Relaxed structures: P-4m2 AlInP2(100) [zincblende (110)] on F-43m GaP(110)

1 cell of AlInP2(100) on 1 of GaP(110), with [010] along [1-10]; the film is strained by −3.9% and −4.5% in the plane and +3.3% along its normal. The learned potential PET-MAD placed the film on the substrate, for up to three pairs of terminations. DFT then relaxed up to 6 Å on each side of the interface, with the rest of the substrate held and the rest of the film rigid, and the same atoms of each slab alone.

The strained slab of P-4m2 AlInP2(100) [zincblende (110)] alone (5 Al, 5 In and 10 P atoms), relaxed in r2SCAN+rVV10:
20
Lattice="3.8427 0 0 0 5.4344 0 0 0 33.6" pbc="T T F"
P 0 1.228 7.239
Al 1.921 2.282 7.972
In 0.001 5.425 9.477
P 1.922 3.847 9.69
P 0 1.327 11.649
Al 1.922 2.645 11.728
P 1.921 3.82 13.764
In 3.842 5.389 13.764
P 0.001 1.371 15.831
Al 1.922 2.667 15.829
P 1.921 3.82 17.896
In 3.842 5.389 17.896
P 0.001 1.371 19.963
Al 1.922 2.667 19.961
P 1.924 3.794 22.044
In 0.002 5.366 21.989
P 0.005 1.346 24.066
Al 1.926 2.65 24.152
In 3.841 4.974 25.744
P 1.921 3.586 26.334

The interface (5 Al, 10 Ga, 5 In and 20 P atoms), relaxed in r2SCAN+rVV10:
40
Lattice="3.8427 0 0 0 5.4344 0 0 0 51.84" pbc="T T F"
P 3.837 1.202 6.726
Ga 1.916 2.338 7.327
Ga 3.842 0.001 8.776
P 1.919 4.078 8.862
P 3.842 1.336 10.753
Ga 1.922 2.704 10.79
Ga 0 0 12.689
P 1.921 4.076 12.689
P 0 1.359 14.611
Ga 1.921 2.717 14.611
Ga 0 0 16.532
P 1.921 4.076 16.532
P 0 1.359 18.453
Ga 1.921 2.717 18.453
Ga 0.001 0.003 20.377
P 1.921 4.083 20.355
P 0.001 1.366 22.302
Ga 1.923 2.712 22.25
P 1.921 4.092 24.129
Ga 0 5.416 24.206
In 1.921 2.689 26.203
P 0 1.121 26.265
P 1.92 4.08 28.288
Al 3.841 5.38 28.308
P 0.001 1.1 30.364
In 1.922 2.667 30.352
P 1.921 4.075 32.42
Al 3.841 5.371 32.418
P 3.841 1.089 34.485
In 1.919 2.659 34.485
Al 3.841 5.371 36.55
P 1.921 4.075 36.552
P 3.841 1.089 38.617
In 1.919 2.659 38.617
Al 0.001 5.342 40.645
P 1.923 4.034 40.721
P 0.002 1.114 42.673
In 1.924 2.682 42.884
Al 3.838 4.984 44.388
P 1.918 3.937 45.114

The strained slab of P-4m2 AlInP2(100) [zincblende (110)] alone (5 Al, 5 In and 10 P atoms), relaxed in r2SCAN+rVV10:
20
Lattice="3.8427 0 0 0 5.4344 0 0 0 33.6" pbc="T T F"
P 3.841 0.865 7.249
In 1.92 2.267 7.821
Al 3.842 5.38 9.434
P 1.921 4.062 9.52
P 3.842 1.067 11.553
In 1.921 2.643 11.596
P 1.921 4.075 13.64
Al 3.841 5.371 13.638
P 3.841 1.089 15.705
In 1.919 2.659 15.706
P 1.921 4.075 17.772
Al 3.841 5.371 17.77
P 3.841 1.089 19.837
In 1.919 2.659 19.838
P 1.923 4.034 21.942
Al 0.001 5.342 21.865
P 0.002 1.114 23.894
In 1.924 2.682 24.105
Al 3.838 4.984 25.609
P 1.918 3.937 26.334
